Relaxed structures: CoSc on amorphous HfO2

The learned potential PET-MAD made the oxide and the electrode by melting and quenching. DFT then relaxed the atoms toward forces of 0.1 eV/Å.

A periodic stack of oxide and electrode (Co34Hf42O84Sc33), relaxed in r2SCAN:
193
Lattice="10.5 0 0 0 10.5 0 0 0 25.0402" pbc="T T T"
Hf 5.993 4.229 0.191
Hf 1.157 1.576 0.288
O 7.846 5.445 0.413
O 9.651 2.335 0.727
Hf 10.342 8.784 0.672
Hf 7.725 1.365 0.808
O 5.872 2.454 1.296
O 8.828 10.102 1.258
O 1.034 10.309 1.285
O 6.868 7.545 1.649
O 9.898 4.931 1.694
O 1.394 7.857 1.651
O 2.306 5.447 1.753
O 3.713 9.866 1.829
O 6.379 10.414 1.757
O 9.432 7.495 2.108
O 1.246 2.377 2.207
O 6.12 4.869 2.212
Hf 7.995 5.908 2.412
Hf 9.924 3.167 2.714
Hf 7.802 9.041 2.659
O 8.124 2.174 2.785
Hf 0.826 6.222 2.762
Hf 2.094 9.273 2.967
O 3.872 1.764 3.151
Hf 5.051 0.063 3.298
Hf 5.374 3.258 3.277
O 8.597 4.573 3.849
Hf 2.239 2.607 3.941
O 0.883 4.309 3.917
O 1.38 0.279 4.07
O 3.704 4.122 4.138
O 8.997 9.777 4.101
O 7.904 7.139 4.227
O 1.42 7.523 4.189
O 6.075 1.524 4.273
O 6.347 9.227 4.256
O 3.72 9.341 4.302
O 9.984 2.23 4.631
Hf 7.848 2.307 4.895
O 6.373 3.94 4.928
Hf 10.388 0.259 5.418
Hf 7.665 5.499 5.539
O 5.519 6.543 5.588
Hf 3.816 5.396 5.738
Hf 8.03 8.775 5.715
Hf 4.772 8.446 5.754
O 1.848 2.384 5.869
O 8.354 0.732 6.131
Hf 0.194 3.812 6.123
O 9.848 5.754 6.099
O 10.057 8.806 6.163
O 1.84 5.215 6.297
O 8.504 3.59 6.388
Hf 0.886 7.187 6.43
O 3.138 7.383 6.406
O 7.893 7.058 6.916
O 6.377 9.215 6.859
O 4.181 4.427 7.321
Sc 1.843 1.485 7.737
Sc 8.709 1.924 7.972
Sc 5.369 0.144 8.183
Sc 9.188 5.656 8.206
Sc 2.323 4.798 8.398
Sc 6.555 7.5 8.426
Sc 3.101 8.263 8.507
Sc 5.71 3.999 8.612
Co 0.201 3.253 8.768
Co 0.745 6.94 9.027
Sc 0.383 9.412 9.38
Co 2.954 0.286 9.822
Co 6.692 1.843 9.813
Co 4.283 2.184 9.822
Co 5.189 8.95 9.966
Co 1.842 2.365 10.221
Co 6.905 5.747 10.237
Co 4.583 6.278 10.226
Co 9.965 1.498 10.341
Sc 7.615 9.94 10.29
Co 2.376 6.712 10.517
Co 3.403 4.226 10.647
Sc 8.318 3.649 10.653
Sc 9.071 7.067 10.923
Sc 0.888 4.75 11.114
Co 5.575 3.935 11.273
Co 6.106 7.559 11.5
Sc 3.45 8.864 11.619
Sc 5.165 0.843 11.75
Sc 1.157 0.465 12.035
Co 8.376 0.976 12.038
Co 9.409 9.424 12.114
Co 6.785 2.614 12.723
Sc 3.878 5.921 12.725
Sc 2.987 2.89 12.908
Co 9.799 5.521 12.936
Sc 1.057 7.611 12.9
Sc 7.114 5.521 13.089
Sc 9.833 2.795 13.229
Sc 6.784 9.055 13.556
Co 9.114 7.63 13.662
Co 3.031 0.462 13.844
Co 5.168 3.84 13.92
Co 4.122 8.929 14.012
Co 7.607 1.081 14.267
Sc 9.646 10.23 14.509
Co 5.218 6.944 14.611
Co 1.216 1.605 14.679
Sc 5.324 1.206 14.88
Co 7.776 3.333 14.866
Sc 1.149 4.795 14.916
Co 9.02 5.338 15.044
Co 2.725 7.087 15.237
Co 3.697 5.005 15.304
Co 0.196 7.272 15.317
Co 7.668 7.445 15.581
Sc 1.928 9.543 15.559
Co 9.96 3.086 15.78
Sc 6.202 4.937 16.061
Co 7.368 9.636 16.198
Sc 2.859 2.546 16.298
Sc 4.926 8.676 16.404
Co 0.228 0.95 16.701
Sc 8.052 1.56 16.881
Sc 9.554 8.951 17.217
Sc 9.394 5.67 17.488
O 7.112 5.531 17.766
Sc 2.634 6.45 17.751
Hf 0.329 2.979 18.232
O 2.43 2.227 18.377
O 0.748 6.139 18.413
O 4.767 7.562 18.355
Hf 6.93 7.571 18.552
O 9.109 3.961 18.738
Hf 1.618 0.097 18.783
O 9.002 7.405 18.77
O 7.315 1.712 18.866
O 2.127 8.422 19.04
O 3.774 0 19.222
O 5.168 3.145 19.201
Hf 7.154 4.024 19.189
O 10.243 9.593 19.179
O 6.271 9.498 19.381
Hf 5.469 1.115 19.709
O 3.062 5.278 19.66
Hf 0.316 7.63 19.744
Hf 8.381 0.011 19.786
Hf 3.189 3.298 19.95
Hf 4.151 8.698 19.929
O 6.896 6.04 20.102
O 1.063 3.189 20.252
O 1.515 0.443 20.915
O 9.172 1.415 21.081
O 7.438 3.8 21.138
O 4.133 1.906 21.186
O 6.717 0.93 21.303
O 0.617 6.202 21.322
O 8.191 9.25 21.276
O 2.847 8.06 21.516
Hf 2.609 5.858 21.558
O 4.672 6.279 21.613
O 0.151 8.592 21.597
Hf 0.38 2.021 21.71
O 5.014 9.283 21.71
Hf 6.589 5.572 21.994
O 2.831 3.905 22.1
Hf 1.627 9.579 22.518
Hf 7.694 2.351 22.573
O 6.661 7.606 22.634
Hf 6.835 9.763 22.595
O 9.589 3.147 22.893
Hf 10.028 7.136 22.924
O 5.851 3.672 22.994
O 8.425 5.771 23.04
Hf 4.481 7.745 23.078
Hf 4.144 2.572 23.161
O 0.809 0.821 23.405
O 5.385 1.029 23.646
O 2.904 6.437 23.563
O 7.897 0.637 23.811
O 3.27 9.342 23.827
O 0.783 8.463 23.981
O 5.564 6.06 24.227
O 0.309 5.864 24.277
O 8.835 8.209 24.278
O 5.764 8.916 24.438
O 7.635 3.123 24.577
O 1.093 3.523 24.629
Hf 9.529 4.272 24.581
O 3.095 1.478 24.706
Hf 7.133 7.256 24.684
O 3.979 3.96 24.799
Hf 2.298 5.087 24.9
Hf 4.41 10.407 25.023

A periodic stack of oxide and electrode (Co34Hf42O84Sc33), relaxed in r2SCAN:
193
Lattice="10.5 0 0 0 10.5 0 0 0 24.9838" pbc="T T T"
Hf 2.604 7.588 0.028
O 4.007 3.648 0.129
O 9.636 0.365 0.177
O 6.766 0.914 0.238
Hf 2.941 1.96 0.411
O 1.513 5.889 0.589
Hf 6.123 3.044 0.793
O 8.136 3.616 0.792
O 3.858 6.299 1.041
O 9.63 5.636 1.15
Hf 5.267 10.377 1.135
O 1.275 8.58 1.183
O 3.996 8.747 1.23
Hf 5.7 6.99 1.358
O 6.737 8.956 1.411
O 9.314 8.413 1.482
Hf 10.167 3.716 1.563
O 4.626 1.802 1.74
O 2.172 0.484 1.766
O 1.871 3.154 1.763
Hf 10.441 10.164 1.844
O 7.41 6.206 2.074
Hf 3.285 4.719 2.224
Hf 0.268 6.958 2.199
O 5.345 4.526 2.291
O 10.227 1.774 2.488
O 6.802 2.429 2.823
O 0.737 5.014 3.034
O 8.651 10.254 2.971
Hf 7.826 8.21 3.092
Hf 3.009 9.33 3.083
O 5.002 10.275 3.122
O 5.661 7.587 3.325
Hf 1.762 1.797 3.435
O 1.937 7.57 3.4
Hf 6.98 4.673 3.56
O 8.872 3.738 3.705
O 0.914 10.107 3.727
Hf 8.413 1.564 3.81
O 3.366 3.082 3.798
O 9.526 7.27 3.844
Hf 5.093 1.728 3.979
O 3.439 5.592 3.998
O 3.111 0.574 4.333
Hf 0.108 4.343 4.815
O 7.238 6.211 4.776
O 0.737 2.514 4.948
O 5.709 3.833 4.879
O 6.777 1.105 4.998
O 3.671 8.627 5.032
O 7.467 8.78 4.978
Hf 2.454 6.941 5.338
O 9.206 0.861 5.541
Hf 5.691 7.674 5.457
Hf 3.874 4.182 5.592
Hf 0.202 9.999 5.628
O 1.734 5.037 5.891
O 0.743 7.94 5.901
Hf 8.785 7.136 6
O 4.354 1.945 6.05
O 9.531 5.241 6.189
O 4.312 6.213 6.272
Hf 3.715 10.441 6.294
O 5.553 9.53 6.591
Hf 7.553 10.425 6.588
O 1.653 0.025 6.8
O 9.249 9.089 6.759
O 7.012 7.238 7.001
Sc 5.317 2.429 7.943
Sc 0.341 5.084 7.866
Sc 0.531 8.268 8.032
Sc 4.143 5.914 8.471
Sc 5.24 9.802 8.847
Sc 2.203 0.344 8.916
Co 7.296 0.736 8.939
Sc 7.313 7.346 8.973
Co 2.95 8.242 9.124
Co 8.794 9.565 9.399
Co 9.769 6.721 9.485
Co 1.691 6.274 9.667
Sc 9.667 1.65 9.812
Sc 2.365 3.507 9.881
Co 4.209 1.577 10.043
Sc 7.873 4.356 9.981
Co 5.145 3.89 10.242
Co 4.787 7.712 10.331
Co 10.368 4.632 10.471
Co 6.229 6.177 10.953
Sc 0.498 9.1 11.005
Sc 6.484 1.758 11.155
Co 1.633 1.104 11.308
Co 3.853 5.351 11.312
Co 8.467 6.8 11.395
Co 2.709 7.365 11.385
Sc 7.161 9.04 11.456
Sc 3.612 9.906 11.55
Co 0.334 6.734 11.746
Co 0.339 2.825 11.765
Co 8.606 2.913 12.092
Co 1.728 4.922 12.12
Sc 3.584 2.539 12.521
Sc 6.069 4.538 12.847
Sc 9.057 0.631 12.95
Sc 9.222 5.031 13.137
Sc 4.817 7.484 13.088
Co 7.261 7.022 13.391
Co 2.059 7.936 13.434
Sc 1.477 0.092 13.723
Co 7.109 2.436 13.798
Sc 9.772 8.119 13.909
Sc 5.682 0.197 13.963
Sc 0.988 3.264 14.15
Co 0.945 6.066 14.134
Sc 3.292 5.223 14.396
Co 7.516 9.075 14.425
Co 3.374 9.21 14.782
Co 5.072 2.912 14.936
Co 3.684 0.971 15.027
Co 9.186 2.358 14.96
Co 5.716 5.837 15.122
Co 9.831 0.188 15.446
Co 9.76 5.898 15.549
Co 7.536 0.685 15.649
Co 7.702 6.702 15.666
Sc 7.454 4.03 15.818
Co 2.739 2.844 15.968
Sc 1.543 7.557 16.133
Sc 5.336 8.191 16.059
Co 0.58 2.126 16.398
Sc 1.92 0.105 16.711
Sc 8.502 8.867 16.845
Sc 1.015 4.672 16.985
Sc 4.544 4.732 17.016
Sc 5.425 1.028 17.14
Sc 8.667 2.005 17.679
O 1.102 6.65 17.918
O 7.64 3.843 17.951
Hf 7.603 6.02 18.167
O 7.46 8.052 18.531
O 2.297 0.475 18.653
O 5.718 5.318 18.691
Hf 1.135 2.18 18.844
O 5.159 10.025 18.783
O 4.694 2.224 18.871
O 1.499 4.228 19.103
O 9.768 2.016 19.455
Hf 6.12 3.47 19.481
O 9.146 5.675 19.786
Hf 0.704 6.215 19.782
Hf 3.857 0.602 19.895
Hf 6.75 9.301 19.947
O 8.725 10.109 20.18
O 2.72 6.215 20.501
O 2.345 2.155 20.622
Hf 8.379 1.523 20.834
O 0.437 7.861 20.834
O 7.478 3.435 20.916
Hf 2.695 4.105 20.911
O 2.83 9.539 20.959
O 6.461 0.598 21.06
O 5.243 8.234 21.112
O 4.726 4.051 21.18
O 7.809 8.067 21.323
O 0.635 4.871 21.533
Hf 8.886 4.723 21.604
Hf 3.293 7.702 21.712
Hf 9.654 9.042 21.665
O 4.207 1.014 21.951
O 9.531 2.829 22.147
O 0.422 0.1 22.276
O 7.16 5.523 22.599
Hf 2.573 0.144 22.689
Hf 6.449 7.48 22.652
O 8.259 0.65 22.936
O 2.784 4.211 22.937
Hf 5.97 0.863 23.049
O 4.595 6.572 23.038
Hf 4.876 4.5 23.249
O 1.904 6.839 23.203
O 9.532 5.494 23.418
Hf 10.12 1.542 23.544
O 9.243 8.527 23.536
O 3.055 8.932 23.495
O 6.012 2.817 23.614
Hf 1.022 5.107 23.617
O 6.285 9.389 23.597
O 1.675 1.469 23.944
O 4.178 0.628 24.432
O 0.164 3.351 24.655
O 7.115 7.327 24.662
Hf 8.062 9.475 24.737
Hf 8.067 5.534 24.838
O 6.076 5.043 24.944

A periodic stack of oxide and electrode (Co34Hf42O84Sc33), relaxed in r2SCAN:
193
Lattice="10.5 0 0 0 10.5 0 0 0 23.9409" pbc="T T T"
O 5.442 4.246 0.122
O 7.642 6.033 0.228
Hf 1.139 0.749 0.505
O 3.016 7.648 0.544
O 9.358 7.93 0.475
O 7.278 9.465 0.483
O 9.459 0.728 0.568
Hf 4.385 5.985 0.599
Hf 7.854 4.157 0.889
Hf 0.883 7.683 0.937
Hf 3.797 3.093 1.133
O 5.46 1.746 1.151
Hf 7.565 7.714 1.345
O 9.773 3.957 1.538
O 1.797 3.558 1.636
O 2.399 10.115 1.766
O 5.513 7.411 1.881
Hf 4.062 9.049 1.898
O 4.096 4.901 2.253
O 0.751 1.254 2.428
O 7.605 2.774 2.475
O 0.654 6.225 2.461
Hf 9.233 1.371 2.629
O 0.287 8.674 2.583
O 7.253 5.33 2.766
O 7.605 0.287 3.044
O 3.933 2.446 3.042
O 4.998 10.328 3.004
Hf 5.954 1.638 3.132
Hf 0.556 4.278 3.126
O 8.176 7.841 3.24
Hf 1.347 10.109 3.616
O 3.305 8.464 3.675
O 9.645 2.894 4
Hf 6.291 6.74 4.036
Hf 10.108 7.365 4.056
O 9.841 0.083 4.203
Hf 3.943 4.16 4.193
O 5.905 3.364 4.407
Hf 7.971 4.098 4.394
O 9.748 5.358 4.439
O 2.052 4.919 4.458
O 4.521 6.062 4.688
O 2.692 0.428 4.837
O 6.269 8.566 4.884
Hf 7.945 9.834 4.886
O 6.165 0.675 5.044
O 1.131 8.469 5.021
Hf 4.477 9.824 5.016
O 7.276 5.765 5.431
Hf 2.678 7.015 5.366
O 9.074 8.193 5.725
O 0.963 2.853 5.961
O 3.817 3.165 6.033
O 7.7 2.859 6.064
Sc 0.601 4.911 6.249
O 3.93 8.364 6.221
Hf 5.619 2.166 6.394
O 8.361 0.286 6.582
Hf 2.392 1.614 6.641
Hf 9.664 2.014 6.604
O 4.321 0.529 6.722
O 0.699 0.387 6.958
Sc 0.315 8.721 6.996
Sc 8.169 6.754 7.085
Sc 3.97 4.47 7.868
Co 1.995 6.444 7.878
Sc 7.368 3.96 7.958
Co 9.597 4.579 8.045
Sc 4.406 7.551 7.992
Sc 7.672 0.613 8.527
Co 10.275 6.628 8.74
Sc 4.429 0.232 8.774
Co 5.64 2.455 8.913
Sc 0.671 0.585 9.059
Co 9.341 2.465 9.059
Sc 1.164 3.841 9.129
Co 6.51 6.358 9.19
Co 2.911 2.099 9.252
Co 0.475 8.562 9.635
Co 2.79 8.706 9.845
Sc 8.332 8.274 10.076
Co 3.871 3.903 10.176
Co 4.32 6.289 10.219
Co 5.127 8.67 10.307
Co 6.123 4.426 10.376
Co 7.444 2.504 10.517
Sc 8.808 5.132 10.496
Co 8.986 0.235 10.587
Co 2.652 0.361 10.814
Sc 1.738 6.478 10.892
Co 6.662 10.232 10.856
Sc 4.977 1.722 11.565
Sc 9.966 2.268 11.577
Sc 0.501 9.767 11.906
Sc 2.325 3.284 12.002
Sc 6.293 6.857 11.962
Co 9.781 7.027 11.963
Co 4.424 4.969 12.163
Sc 3.508 8.723 12.415
Sc 7.045 3.942 12.941
Co 6.027 9.306 12.855
Co 2.666 0.935 13.038
Sc 7.631 1.027 12.958
Co 1.065 7.555 13.239
Sc 8.591 8.739 13.43
Sc 0.041 4.874 13.548
Co 8.346 6.11 13.575
Co 0.751 1.988 13.79
Co 4.134 3.329 13.825
Co 4.72 0.368 13.948
Sc 2.883 6.049 14.188
Co 9.695 0.438 14.329
Co 5.485 5.447 14.295
Co 9.107 2.975 14.405
Co 6.555 7.423 14.558
Co 5.964 2.228 14.73
Sc 1.474 9.766 14.715
Co 2.034 3.729 14.909
Co 6.686 10.005 14.939
Sc 3.377 1.517 15.636
Sc 10.071 7.22 15.593
Sc 4.637 8.659 15.624
Sc 7.724 5.025 15.906
Sc 7.929 1.575 16.112
Sc 4.673 3.997 16.234
Sc 0.37 2.175 16.282
Co 9.472 9.832 16.299
O 1.829 0.618 16.773
O 8.514 6.63 17.017
Sc 7.459 8.433 16.95
Hf 1.685 4.987 17.228
O 0.664 6.779 17.307
O 3.643 5.385 17.465
O 3.966 2.294 17.59
Hf 1.057 9.118 17.627
O 5.212 8.19 17.823
O 6.322 4.311 17.946
O 1.145 3.061 18.079
O 7.978 1.966 18.179
Hf 5.311 6.155 18.182
Hf 5.883 2.071 18.482
O 9.546 4.661 18.506
O 6.322 0.107 18.599
Hf 8.895 0.063 18.612
Hf 2.389 1.344 18.646
O 2.839 9.743 18.75
Hf 9.469 6.954 18.806
O 8.288 8.664 19.05
O 0.435 0.125 19.157
Hf 4.755 9.627 19.258
O 7.125 6.354 19.356
O 0.573 8.093 19.381
O 1.886 5.247 19.479
Hf 7.866 4.367 19.622
O 4.179 1.145 19.824
Hf 0.454 3.856 19.954
O 4.561 6.161 20.058
O 6.444 2.968 20.233
O 1.761 2.226 20.407
O 9.203 2.962 20.647
O 9.412 5.759 20.613
O 5.116 8.79 21.029
Hf 0.887 9.289 20.963
Hf 2.845 5.565 21.201
Hf 6.262 6.986 21.158
O 3.952 3.747 21.549
O 7.032 5.11 21.614
O 2.301 7.526 21.569
Hf 3.232 1.732 21.703
O 2.681 10.207 21.71
O 10.153 0.246 21.759
O 1.215 4.461 21.77
O 10.04 8.124 21.834
Hf 5.864 3.491 22.114
O 7.661 7.839 22.244
O 7.753 0.419 22.289
O 5.179 1.54 22.266
Hf 9.155 2.029 22.415
Hf 9.122 6.306 22.55
Hf 3.695 8.6 22.537
O 4.815 6.779 22.662
Hf 9.04 9.479 23.039
O 9.238 4.233 23.095
O 0.503 2.304 23.208
O 7.364 2.61 23.427
O 0.396 6.191 23.614
Hf 6.252 0.576 23.663
O 2.885 4.926 23.736
O 0.861 9.409 23.68
O 2.887 1.778 23.757
Hf 0.833 4.224 23.823
O 4.677 9.731 23.906

A periodic stack of oxide and electrode (Co34Hf42O84Sc33), relaxed in r2SCAN:
193
Lattice="10.5 0 0 0 10.5 0 0 0 23.8589" pbc="T T T"
Hf 0.86 1.674 0.146
Hf 3.217 4.208 0.139
Hf 8.673 4.631 0.085
Hf 3.523 9.143 0.164
Hf 8.561 9.385 0.303
Hf 5.805 6.551 0.461
O 2.317 0.319 0.742
O 10.09 8.068 0.685
O 4.784 2.779 0.939
O 4.95 10.417 0.949
O 7.55 0.698 0.978
O 1.83 5.441 1.236
O 7.039 8.318 1.164
O 2.046 8.034 1.343
O 2.193 2.867 1.44
O 7.254 5.477 1.448
O 4.505 7.83 1.621
O 9.758 4.92 1.743
O 4.432 5.264 1.692
O 10.329 2.15 1.859
O 9.397 9.991 2.143
O 7.462 3.054 2.416
Hf 2.974 1.086 2.648
Hf 5.563 3.648 2.614
Hf 3.042 6.631 2.581
Hf 5.963 9.325 2.63
Hf 8.584 1.325 2.675
Hf 0.822 3.9 2.656
Hf 0.29 8.605 2.659
O 1.587 10.192 3.214
Hf 8.274 5.349 3.319
O 9.095 7.183 3.338
O 4.216 10.133 3.421
O 7.064 0.236 3.581
O 1.27 7.042 3.632
O 4.26 2.578 3.663
O 2.435 4.787 3.728
O 6.175 5.124 3.801
O 1.711 2.188 3.918
O 9.771 4.137 4.1
O 5.956 8.11 4.154
O 3.69 7.194 4.431
O 9.472 1.123 4.574
O 10.336 9.115 4.634
Hf 0.95 0.249 5.114
O 7.494 2.628 5.208
Hf 2.951 3.314 5.246
Hf 5.557 6.303 5.339
Hf 9.114 7.701 5.332
Hf 4.188 9.191 5.33
O 7.838 6.115 5.401
Hf 1.953 6.294 5.446
Hf 7.583 0.476 5.629
O 2.948 0.374 5.744
Hf 9.592 2.947 5.79
O 3.764 5.209 5.949
O 1.306 4.385 6.002
O 7.857 9.027 5.985
O 5.611 10.442 6.115
O 0.78 1.9 6.294
O 0.097 6.735 6.348
O 4.5 2.807 6.525
O 5.158 7.803 6.661
O 6.104 5.087 6.942
Hf 6.634 3.095 6.953
Co 2.29 9.622 7.42
Sc 4.205 0.971 7.459
Sc 7.977 5.722 7.715
Sc 6.588 9.055 7.692
Sc 0.642 4.717 7.917
Co 8.13 1.196 8.02
Sc 4.21 4.441 8.094
Sc 3.696 7.554 8.131
Sc 0.423 7.791 8.117
Sc 0.418 1.46 8.192
Co 8.956 3.412 8.221
Co 9.187 9.872 8.942
Co 6.439 0.649 9.411
Co 8.354 7.79 9.385
Co 6.713 3.024 9.49
Co 2.603 3.376 9.538
Co 1.109 9.863 9.471
Co 2.504 1.115 9.637
Co 6.168 5.441 9.617
Co 2.129 5.713 9.649
Co 4.632 2.069 9.843
Co 6.009 7.713 9.838
Co 9.817 6.091 9.903
Sc 4.112 9.719 10.09
Co 8.423 4.336 10.26
Co 1.865 7.901 10.272
Sc 8.67 1.325 10.726
Sc 0.467 3.442 10.68
Co 7.206 9.468 10.753
Sc 4.116 6.505 11.148
Sc 9.808 8.743 11.397
Sc 7.574 6.46 11.536
Co 0.893 0.236 11.582
Co 2.938 4.335 11.599
Sc 5.65 3.768 11.658
Sc 0.88 6.194 12.089
Co 5.288 8.62 12.051
Sc 3.012 1.791 12.178
Sc 5.839 0.583 12.43
Co 0.174 1.925 12.705
Sc 2.566 8.878 12.682
Sc 8.809 3.856 12.875
Co 1.547 3.664 13.314
Co 3.071 5.579 13.727
Sc 7.071 8.512 13.706
Sc 9 0.393 13.762
Co 4.578 7.282 13.765
Co 4.203 3.665 13.908
Co 6.293 2.64 13.998
Co 9.201 6.85 13.962
Co 0.094 8.777 14.015
Co 0.219 5.189 14.271
Sc 6.447 5.449 14.434
Co 4.413 1.465 14.594
Sc 1.537 0.63 14.702
Co 10.472 2.735 14.87
Co 8.222 2.492 14.999
Sc 1.402 6.988 15.444
Sc 4.065 9.269 15.439
Sc 2.327 3.784 15.834
Co 6.54 7.476 16.003
Sc 6.539 0.388 16.071
Sc 9.167 4.68 16.055
Sc 9.047 8.24 16.081
Sc 4.245 6.401 16.332
O 2.334 0.121 16.489
Sc 5.713 3.279 16.511
O 2.911 7.986 16.726
Sc 9.508 1.245 16.838
O 0.174 7.551 17.231
O 4.965 9.954 17.446
Hf 3.743 1.115 17.625
O 3.427 3.128 17.581
Hf 1.497 9.147 17.601
O 7.771 0.509 17.825
O 7.579 8.024 17.85
Hf 6.856 5.764 17.903
O 9.066 5.317 18.062
O 7.044 3.461 18.211
O 10.248 10.171 18.283
O 9.995 2.421 18.432
O 4.768 6.433 18.58
Hf 5.569 8.353 18.562
Hf 3.594 4.748 18.823
Hf 0.344 6.407 18.933
O 2.275 0.018 19.041
Hf 6.457 1.53 19.045
Hf 8.497 9.399 19.212
Hf 8.762 3.742 19.431
O 1.599 8.002 19.435
O 4.528 1.348 19.586
Hf 0.482 1.106 19.748
O 1.863 5.26 19.764
O 6.613 10.071 19.786
O 9.51 7.717 19.917
O 2.005 2.652 20.119
O 4.377 8.688 20.244
O 4.669 4.088 20.314
O 7.343 5.153 20.274
O 6.815 7.709 20.317
O 9.957 5.163 20.473
O 9.248 0.276 20.582
O 7.426 2.541 20.598
Hf 2.546 9.121 20.807
O 10.04 2.644 20.888
Hf 3.422 1.632 21.27
Hf 1.067 4.066 21.301
Hf 8.364 6.687 21.296
O 1.617 0.396 21.429
Hf 6.046 9.115 21.614
Hf 6.09 4.143 21.701
Hf 8.692 1.648 22.117
O 5.037 2.37 22.225
O 4.034 10.296 22.196
O 6.996 0.32 22.396
O 7.975 8.392 22.421
O 1.978 5.295 22.628
O 2.119 8.184 22.594
O 2.279 2.749 22.722
O 7.202 5.701 22.777
O 9.772 6.032 22.902
O 5.065 8.003 23.014
O 4.817 5.076 23.064
O 7.413 3.043 23.174
O 10.091 3.212 23.233
O 9.838 0.466 23.331
Hf 1.009 6.838 23.699
Hf 5.924 1.397 23.829
